Relaxed structures from a DFT study of Al(CH3CH(CH2)CH3)3 adsorbed on Al-terminated Al3Ti(110)

They can include metastable forms and reference structures, such as a clean host or a free molecule. Learned potentials proposed many of the starting structures, and made any amorphous part.

A slab (Al89C12H27Ti24), relaxed in rev-vdW-DF2 with the first 64 atoms held:
152
Lattice="13.8447 0 0 -3.1364 13.4847 0 0 0 27.5" pbc="T T F"
Al 2.4 0.843 6
Al 9.322 0.843 6
Al 0.277 2.528 6
Al 7.2 2.528 6
Al 5.077 4.214 6
Al 11.999 4.214 6
Al 2.954 5.9 6
Al 9.877 5.9 6
Al 0.832 7.585 6
Al 7.754 7.585 6
Al -1.291 9.271 6
Al 5.631 9.271 6
Al 3.509 10.956 6
Al 10.431 10.956 6
Al 1.386 12.642 6
Al 8.309 12.642 6
Al 0 0 7.355
Ti 6.922 0 7.355
Al 4.8 1.686 7.355
Ti 11.722 1.686 7.355
Ti 2.677 3.371 7.355
Al 9.599 3.371 7.355
Al 0.554 5.057 7.355
Ti 7.477 5.057 7.355
Ti -1.568 6.742 7.355
Al 5.354 6.742 7.355
Ti 3.232 8.428 7.355
Al 10.154 8.428 7.355
Al 1.109 10.114 7.355
Ti 8.031 10.114 7.355
Ti -1.014 11.799 7.355
Al 5.909 11.799 7.355
Al 2.4 0.843 8.71
Al 9.322 0.843 8.71
Al 0.277 2.528 8.71
Al 7.2 2.528 8.71
Al 5.077 4.214 8.71
Al 11.999 4.214 8.71
Al 2.954 5.9 8.71
Al 9.877 5.9 8.71
Al 0.832 7.585 8.71
Al 7.754 7.585 8.71
Al -1.291 9.271 8.71
Al 5.631 9.271 8.71
Al 3.509 10.956 8.71
Al 10.431 10.956 8.71
Al 1.386 12.642 8.71
Al 8.309 12.642 8.71
Ti 0 0 10.066
Al 6.922 0 10.066
Ti 4.8 1.686 10.066
Al 11.722 1.686 10.066
Al 2.677 3.371 10.066
Ti 9.599 3.371 10.066
Ti 0.554 5.057 10.066
Al 7.477 5.057 10.066
Al -1.568 6.742 10.066
Ti 5.354 6.742 10.066
Al 3.232 8.428 10.066
Ti 10.154 8.428 10.066
Ti 1.109 10.114 10.066
Al 8.031 10.114 10.066
Al -1.014 11.799 10.066
Ti 5.909 11.799 10.066
Al 2.402 0.848 11.392
Al 9.321 0.841 11.416
Al 0.282 2.526 11.448
Al 7.199 2.53 11.412
Al 5.074 4.213 11.412
Al 11.996 4.216 11.386
Al 2.953 5.895 11.401
Al 9.874 5.903 11.415
Al 0.833 7.581 11.411
Al 7.755 7.588 11.415
Al -1.29 9.27 11.416
Al 5.633 9.271 11.416
Al 3.511 10.955 11.415
Al 10.433 10.959 11.416
Al 1.387 12.643 11.406
Al 8.308 12.643 11.412
Ti 11.713 1.698 12.759
Ti 2.672 3.353 12.828
Ti 7.473 5.059 12.78
Ti -1.568 6.747 12.78
Ti 3.231 8.423 12.78
Ti 8.036 10.121 12.784
Ti -1.005 11.803 12.782
Ti 3.793 13.482 12.777
Al 4.822 1.686 12.941
Al 0.017 0.033 12.955
Al 9.588 3.374 12.957
Al 0.548 5.042 13
Al 5.357 6.744 12.974
Al 10.156 8.435 12.964
Al 1.114 10.114 12.96
Al 5.915 11.803 12.969
Al 2.45 0.838 14.012
Al 5.073 4.202 14.049
Al 11.971 4.236 14.011
Al 2.954 5.904 14.039
Al 1.409 12.631 14.044
Al 9.33 0.848 14.064
Al 7.206 2.531 14.059
Al 9.865 5.91 14.061
Al 0.833 7.596 14.051
Al 7.753 7.593 14.065
Al -1.29 9.28 14.067
Al 5.635 9.273 14.065
Al 3.519 10.95 14.063
Al 10.434 10.968 14.065
Al 8.316 12.659 14.059
Al 0.204 2.5 14.22
H 13.024 1.538 15.855
H 4.926 1.477 15.951
H 1.268 5.281 16.072
Al 1.988 2.849 16.191
C 0.064 1.872 16.44
H 2.975 5.154 16.516
H 0.565 0.909 16.659
C 1.96 4.779 16.78
H 2.778 0.471 16.85
H 11.503 3.273 16.883
H -0.981 4.428 16.865
C 4.66 1.517 17.028
C 3.128 1.484 17.135
H 4.853 3.702 17.11
H 1.766 12.841 17.269
H 6.357 2.82 17.465
C 12.378 3.632 17.453
H 0.873 7.219 17.5
H 6.393 0.286 17.563
C 5.263 2.801 17.598
C 5.298 0.293 17.695
C -0.514 2.473 17.742
H 2.603 7.234 17.916
H 11.778 0.963 17.975
H 2.837 1.583 18.204
C 1.646 5.294 18.199
C 1.62 6.829 18.21
H 0.315 2.854 18.368
H 12.004 4.084 18.384
H 0.636 4.952 18.485
C 12.62 1.381 18.552
H 5.053 2.886 18.677
H 5.082 0.284 18.776
H 13.306 0.555 18.795
H 3.66 5.096 19.001
C 2.634 4.772 19.242
H 1.376 7.221 19.21
H 2.638 3.673 19.291
H 12.221 1.784 19.496
H 2.389 5.155 20.245

A slab (Al89C12H27Ti24), relaxed in rev-vdW-DF2 with the first 64 atoms held:
152
Lattice="13.8447 0 0 -3.1364 13.4847 0 0 0 27.5" pbc="T T F"
Al 2.4 0.843 6
Al 9.322 0.843 6
Al 0.277 2.528 6
Al 7.2 2.528 6
Al 5.077 4.214 6
Al 11.999 4.214 6
Al 2.954 5.9 6
Al 9.877 5.9 6
Al 0.832 7.585 6
Al 7.754 7.585 6
Al -1.291 9.271 6
Al 5.631 9.271 6
Al 3.509 10.956 6
Al 10.431 10.956 6
Al 1.386 12.642 6
Al 8.309 12.642 6
Al 0 0 7.355
Ti 6.922 0 7.355
Al 4.8 1.686 7.355
Ti 11.722 1.686 7.355
Ti 2.677 3.371 7.355
Al 9.599 3.371 7.355
Al 0.554 5.057 7.355
Ti 7.477 5.057 7.355
Ti -1.568 6.742 7.355
Al 5.354 6.742 7.355
Ti 3.232 8.428 7.355
Al 10.154 8.428 7.355
Al 1.109 10.114 7.355
Ti 8.031 10.114 7.355
Ti -1.014 11.799 7.355
Al 5.909 11.799 7.355
Al 2.4 0.843 8.71
Al 9.322 0.843 8.71
Al 0.277 2.528 8.71
Al 7.2 2.528 8.71
Al 5.077 4.214 8.71
Al 11.999 4.214 8.71
Al 2.954 5.9 8.71
Al 9.877 5.9 8.71
Al 0.832 7.585 8.71
Al 7.754 7.585 8.71
Al -1.291 9.271 8.71
Al 5.631 9.271 8.71
Al 3.509 10.956 8.71
Al 10.431 10.956 8.71
Al 1.386 12.642 8.71
Al 8.309 12.642 8.71
Ti 0 0 10.066
Al 6.922 0 10.066
Ti 4.8 1.686 10.066
Al 11.722 1.686 10.066
Al 2.677 3.371 10.066
Ti 9.599 3.371 10.066
Ti 0.554 5.057 10.066
Al 7.477 5.057 10.066
Al -1.568 6.742 10.066
Ti 5.354 6.742 10.066
Al 3.232 8.428 10.066
Ti 10.154 8.428 10.066
Ti 1.109 10.114 10.066
Al 8.031 10.114 10.066
Al -1.014 11.799 10.066
Ti 5.909 11.799 10.066
Al 2.401 0.848 11.391
Al 9.32 0.841 11.416
Al 0.281 2.526 11.446
Al 7.198 2.53 11.412
Al 5.074 4.213 11.413
Al 11.995 4.216 11.386
Al 2.952 5.895 11.401
Al 9.874 5.903 11.415
Al 0.833 7.581 11.41
Al 7.754 7.588 11.415
Al -1.29 9.27 11.416
Al 5.632 9.271 11.416
Al 3.51 10.955 11.415
Al 10.433 10.958 11.416
Al 1.387 12.643 11.407
Al 8.307 12.643 11.412
Ti 11.711 1.697 12.757
Ti 2.67 3.353 12.828
Ti 7.472 5.059 12.78
Ti -1.569 6.746 12.78
Ti 3.23 8.423 12.78
Ti 8.035 10.121 12.784
Ti -1.006 11.803 12.782
Ti 3.792 13.482 12.777
Al 4.821 1.687 12.942
Al 0.016 0.031 12.95
Al 9.587 3.373 12.957
Al 0.547 5.042 12.999
Al 5.356 6.744 12.973
Al 10.155 8.435 12.964
Al 1.114 10.115 12.961
Al 5.914 11.803 12.969
Al 2.449 0.838 14.012
Al 11.97 4.235 14.011
Al 2.952 5.903 14.04
Al 1.409 12.631 14.046
Al 9.329 0.848 14.063
Al 7.205 2.531 14.06
Al 5.071 4.202 14.051
Al 9.865 5.909 14.061
Al 0.832 7.596 14.05
Al 7.753 7.593 14.065
Al -1.291 9.28 14.067
Al 5.634 9.273 14.065
Al 3.518 10.95 14.063
Al 10.433 10.968 14.065
Al 8.315 12.658 14.058
Al 0.199 2.495 14.215
H 13.041 1.483 15.829
H 4.931 1.549 15.961
H 1.2 5.271 16.061
Al 1.965 2.854 16.197
C 0.063 1.838 16.429
H 2.902 5.181 16.53
H 0.587 0.887 16.647
C 1.892 4.784 16.779
H 2.805 0.495 16.856
H 11.453 3.155 16.851
H 12.774 4.355 16.86
C 4.662 1.584 17.038
C 3.131 1.514 17.142
H 4.799 3.773 17.114
H 1.82 12.915 17.286
C 12.307 3.539 17.436
H 6.323 2.933 17.481
H 0.765 7.209 17.48
H 6.424 0.397 17.578
C 5.229 2.886 17.607
C 5.329 0.378 17.709
C -0.549 2.41 17.728
H 11.79 0.848 17.929
H 2.485 7.243 17.936
H 2.836 1.607 18.211
C 1.544 5.292 18.193
C 1.5 6.826 18.206
H 0.259 2.814 18.367
H 11.907 3.971 18.366
C 12.61 1.289 18.52
H 0.533 4.936 18.458
H 5.01 2.968 18.685
H 5.113 0.368 18.79
H 13.319 0.484 18.766
H 3.543 5.12 19.037
H 1.228 7.213 19.201
H 2.535 3.681 19.3
C 2.518 4.78 19.255
H 12.185 1.671 19.462
H 2.246 5.156 20.253

A slab (Al89C12H27Ti24), relaxed in rev-vdW-DF2 with the first 64 atoms held:
152
Lattice="13.8447 0 0 -3.1364 13.4847 0 0 0 27.5" pbc="T T F"
Al 2.4 0.843 6
Al 9.322 0.843 6
Al 0.277 2.528 6
Al 7.2 2.528 6
Al 5.077 4.214 6
Al 11.999 4.214 6
Al 2.954 5.9 6
Al 9.877 5.9 6
Al 0.832 7.585 6
Al 7.754 7.585 6
Al -1.291 9.271 6
Al 5.631 9.271 6
Al 3.509 10.956 6
Al 10.431 10.956 6
Al 1.386 12.642 6
Al 8.309 12.642 6
Al 0 0 7.355
Ti 6.922 0 7.355
Al 4.8 1.686 7.355
Ti 11.722 1.686 7.355
Ti 2.677 3.371 7.355
Al 9.599 3.371 7.355
Al 0.554 5.057 7.355
Ti 7.477 5.057 7.355
Ti -1.568 6.742 7.355
Al 5.354 6.742 7.355
Ti 3.232 8.428 7.355
Al 10.154 8.428 7.355
Al 1.109 10.114 7.355
Ti 8.031 10.114 7.355
Ti -1.014 11.799 7.355
Al 5.909 11.799 7.355
Al 2.4 0.843 8.71
Al 9.322 0.843 8.71
Al 0.277 2.528 8.71
Al 7.2 2.528 8.71
Al 5.077 4.214 8.71
Al 11.999 4.214 8.71
Al 2.954 5.9 8.71
Al 9.877 5.9 8.71
Al 0.832 7.585 8.71
Al 7.754 7.585 8.71
Al -1.291 9.271 8.71
Al 5.631 9.271 8.71
Al 3.509 10.956 8.71
Al 10.431 10.956 8.71
Al 1.386 12.642 8.71
Al 8.309 12.642 8.71
Ti 0 0 10.066
Al 6.922 0 10.066
Ti 4.8 1.686 10.066
Al 11.722 1.686 10.066
Al 2.677 3.371 10.066
Ti 9.599 3.371 10.066
Ti 0.554 5.057 10.066
Al 7.477 5.057 10.066
Al -1.568 6.742 10.066
Ti 5.354 6.742 10.066
Al 3.232 8.428 10.066
Ti 10.154 8.428 10.066
Ti 1.109 10.114 10.066
Al 8.031 10.114 10.066
Al -1.014 11.799 10.066
Ti 5.909 11.799 10.066
Al 2.4 0.845 11.41
Al 9.323 0.843 11.415
Al 0.28 2.531 11.405
Al 7.199 2.529 11.407
Al 5.072 4.212 11.406
Al 12.002 4.214 11.414
Al 2.956 5.894 11.433
Al 9.877 5.9 11.416
Al 0.829 7.588 11.395
Al 7.754 7.584 11.413
Al -1.293 9.273 11.415
Al 5.631 9.27 11.409
Al 3.51 10.958 11.416
Al 10.429 10.956 11.416
Al 1.384 12.643 11.411
Al 8.308 12.642 11.416
Ti 11.725 1.689 12.782
Ti 2.687 3.379 12.816
Ti 7.475 5.051 12.784
Ti 12.273 6.742 12.781
Ti 3.221 8.43 12.763
Ti 8.027 10.111 12.782
Ti -1.016 11.802 12.78
Ti 3.788 13.482 12.778
Al 4.803 1.675 12.947
Al 9.599 3.369 12.961
Al 0.562 5.064 12.988
Al 5.336 6.725 12.965
Al 10.149 8.426 12.963
Al 1.106 10.122 12.956
Al 5.907 11.797 12.966
Al 10.707 13.483 12.973
Al 2.408 0.849 14.047
Al 7.211 2.515 14.047
Al 5.084 4.18 14.043
Al 0.809 7.604 14.026
Al 9.328 0.837 14.063
Al 0.273 2.53 14.05
Al 11.991 4.212 14.057
Al 9.868 5.898 14.067
Al 7.747 7.584 14.059
Al -1.301 9.28 14.062
Al 5.622 9.268 14.051
Al 3.506 10.949 14.065
Al 10.425 10.956 14.065
Al 1.385 12.638 14.058
Al 8.307 12.64 14.065
Al 2.978 5.953 14.163
H 4.922 1.69 15.918
H 3.466 7.21 15.882
H 0.519 4.301 16.108
Al 3.032 4.323 16.38
H 1.078 2.682 16.562
C 3.151 6.418 16.596
C 1.153 3.756 16.838
H 5.877 5.988 16.795
H 2.106 6.687 16.833
H 5.654 7.748 16.825
H 5.553 3.944 16.931
C 4.876 1.898 17.008
H 2.78 1.26 17.135
H 7.052 2.072 17.178
C 4.626 3.404 17.199
H 6.44 0.416 17.411
C 5.527 6.824 17.417
H 0.823 13.447 17.431
C 3.758 1.034 17.59
C 6.225 1.48 17.604
C 4.061 6.677 17.832
H -0.046 6.016 17.872
H 3.657 8.814 17.882
H -0.52 3.547 18.168
C 0.518 3.931 18.235
H 4.503 3.6 18.287
H 6.186 6.896 18.295
H 3.985 5.835 18.547
C 3.599 7.946 18.56
H 3.663 1.2 18.676
H 6.231 1.639 18.696
C 0.425 5.399 18.654
H 1.425 5.812 18.861
H 2.56 7.859 18.908
H 1.258 2.043 19.053
C 1.234 3.112 19.31
H 2.276 3.451 19.435
H 4.237 8.154 19.434
H -0.171 5.507 19.574
H 0.73 3.216 20.284

A slab (Al89C12H27Ti24), relaxed in rev-vdW-DF2 with the first 64 atoms held:
152
Lattice="13.8447 0 0 -3.1364 13.4847 0 0 0 27.5" pbc="T T F"
Al 2.4 0.843 6
Al 9.322 0.843 6
Al 0.277 2.528 6
Al 7.2 2.528 6
Al 5.077 4.214 6
Al 11.999 4.214 6
Al 2.954 5.9 6
Al 9.877 5.9 6
Al 0.832 7.585 6
Al 7.754 7.585 6
Al -1.291 9.271 6
Al 5.631 9.271 6
Al 3.509 10.956 6
Al 10.431 10.956 6
Al 1.386 12.642 6
Al 8.309 12.642 6
Al 0 0 7.355
Ti 6.922 0 7.355
Al 4.8 1.686 7.355
Ti 11.722 1.686 7.355
Ti 2.677 3.371 7.355
Al 9.599 3.371 7.355
Al 0.554 5.057 7.355
Ti 7.477 5.057 7.355
Ti -1.568 6.742 7.355
Al 5.354 6.742 7.355
Ti 3.232 8.428 7.355
Al 10.154 8.428 7.355
Al 1.109 10.114 7.355
Ti 8.031 10.114 7.355
Ti -1.014 11.799 7.355
Al 5.909 11.799 7.355
Al 2.4 0.843 8.71
Al 9.322 0.843 8.71
Al 0.277 2.528 8.71
Al 7.2 2.528 8.71
Al 5.077 4.214 8.71
Al 11.999 4.214 8.71
Al 2.954 5.9 8.71
Al 9.877 5.9 8.71
Al 0.832 7.585 8.71
Al 7.754 7.585 8.71
Al -1.291 9.271 8.71
Al 5.631 9.271 8.71
Al 3.509 10.956 8.71
Al 10.431 10.956 8.71
Al 1.386 12.642 8.71
Al 8.309 12.642 8.71
Ti 0 0 10.066
Al 6.922 0 10.066
Ti 4.8 1.686 10.066
Al 11.722 1.686 10.066
Al 2.677 3.371 10.066
Ti 9.599 3.371 10.066
Ti 0.554 5.057 10.066
Al 7.477 5.057 10.066
Al -1.568 6.742 10.066
Ti 5.354 6.742 10.066
Al 3.232 8.428 10.066
Ti 10.154 8.428 10.066
Ti 1.109 10.114 10.066
Al 8.031 10.114 10.066
Al -1.014 11.799 10.066
Ti 5.909 11.799 10.066
Al 2.401 0.847 11.4
Al 9.324 0.84 11.415
Al 0.279 2.527 11.415
Al 7.204 2.528 11.388
Al 5.073 4.217 11.444
Al 12 4.212 11.418
Al 2.953 5.896 11.385
Al 9.877 5.901 11.416
Al 0.831 7.583 11.408
Al 7.755 7.584 11.414
Al -1.293 9.271 11.415
Al 5.63 9.269 11.416
Al 3.508 10.957 11.416
Al 10.43 10.956 11.416
Al 1.385 12.645 11.409
Al 8.308 12.64 11.415
Ti 11.724 1.683 12.782
Ti 2.685 3.382 12.812
Ti 7.48 5.045 12.764
Ti 12.271 6.744 12.78
Ti 3.224 8.426 12.781
Ti 8.027 10.107 12.784
Ti -1.013 11.804 12.781
Ti 3.785 13.482 12.781
Al 0.537 5.051 12.942
Al 13.842 0 12.973
Al 4.805 1.694 12.992
Al 9.609 3.371 12.962
Al 5.338 6.714 12.953
Al 10.147 8.424 12.969
Al 1.103 10.111 12.963
Al 5.906 11.793 12.964
Al 2.4 0.843 14.038
Al 7.217 2.515 14.014
Al 2.909 5.907 13.997
Al 0.81 7.592 14.047
Al 1.384 12.631 14.05
Al 9.328 0.836 14.062
Al 0.281 2.539 14.055
Al 11.998 4.214 14.072
Al 9.868 5.895 14.063
Al 7.745 7.569 14.061
Al -1.3 9.278 14.062
Al 5.629 9.261 14.066
Al 3.508 10.95 14.068
Al 10.427 10.955 14.064
Al 8.308 12.635 14.064
Al 5.122 4.241 14.211
H 5.926 5.356 15.851
H 4.296 1.37 16.106
H 1.032 4.863 16.129
Al 3.349 3.752 16.196
H 2.568 1.373 16.488
C 5.147 4.877 16.487
H 7.689 3.631 16.719
C 3.544 1.834 16.776
H 6.404 2.394 16.848
H 4.543 5.765 16.77
H 0.08 6.968 16.834
C 1.775 4.765 16.942
H 2.565 6.788 16.997
C 6.892 3.233 17.372
C 1.937 6.13 17.636
H 1.587 12.961 17.607
H 1.308 4.058 17.659
C 5.897 4.338 17.727
H 7.377 5.933 17.784
C 0.584 6.83 17.805
H -0.152 12.865 17.973
C 3.828 1.376 18.22
H 7.375 2.829 18.274
H 0.693 7.822 18.274
C 0.799 13.332 18.282
H 5.157 3.913 18.432
C 6.617 5.486 18.448
H -0.085 6.223 18.437
H 4.804 1.785 18.535
H 5.915 6.282 18.739
H 1.764 1.532 18.894
H 3.6 5.491 18.923
C 2.626 5.998 18.996
C 2.766 1.879 19.2
H 2.738 2.977 19.246
H 1.032 12.984 19.301
H 7.126 5.129 19.357
H 2.794 6.983 19.459
H 1.998 5.407 19.683
H 2.954 1.503 20.217
